Relaxed surfaces of TiAl3 (I4/mmm)

Miller indices refer to the conventional cell with roughly a = 3.8 Å, c = 8.6 Å. A slab's termination, or an adsorbate's site, needn't be the most stable one. Unless it was free, the lattice is the bulk crystal's, which may come from another functional.

A (112) slab with N added as an adsorbate (Al12NTi4), relaxed in RPBE with the first 8 atoms held:
17
Lattice="5.1319 0 0 0 5.4784 0 0 0 21.6491" pbc="T T F"
Al 0.136 2.739 5.966
Al 2.58 1.322 6.089
Al 2.58 4.156 6.089
Ti 5.098 0 6.21
Ti 3.688 2.739 8.326
Al 1.096 1.368 8.404
Al 1.096 4.111 8.404
Al 3.625 0 8.474
Al 2.245 2.7 10.67
Al 4.756 4.078 10.673
Al 4.772 1.335 10.789
Ti 2.199 5.426 10.845
Ti 0.778 2.942 13.015
Al 3.201 1.474 13.053
Al 3.321 4.128 13.082
Al 0.676 0.249 13.318
N 4.97 4.193 14.018

A (112) slab with N added as an adsorbate (Al12NTi4), relaxed in RPBE with the first 8 atoms held:
17
Lattice="5.1319 0 0 0 5.4784 0 0 0 21.6491" pbc="T T F"
Al 0.136 2.739 5.966
Al 2.58 1.322 6.089
Al 2.58 4.156 6.089
Ti 5.098 0 6.21
Ti 3.688 2.739 8.326
Al 1.096 1.368 8.404
Al 1.096 4.111 8.404
Al 3.625 0 8.474
Al 4.78 1.368 10.676
Al 2.251 2.741 10.719
Ti 2.175 0 10.788
Al 4.762 4.142 10.784
Al 3.374 1.296 12.981
Ti 0.767 2.737 13.052
Al 3.258 4.021 13.164
Al 0.682 5.462 13.424
N 1.605 3.962 14.144
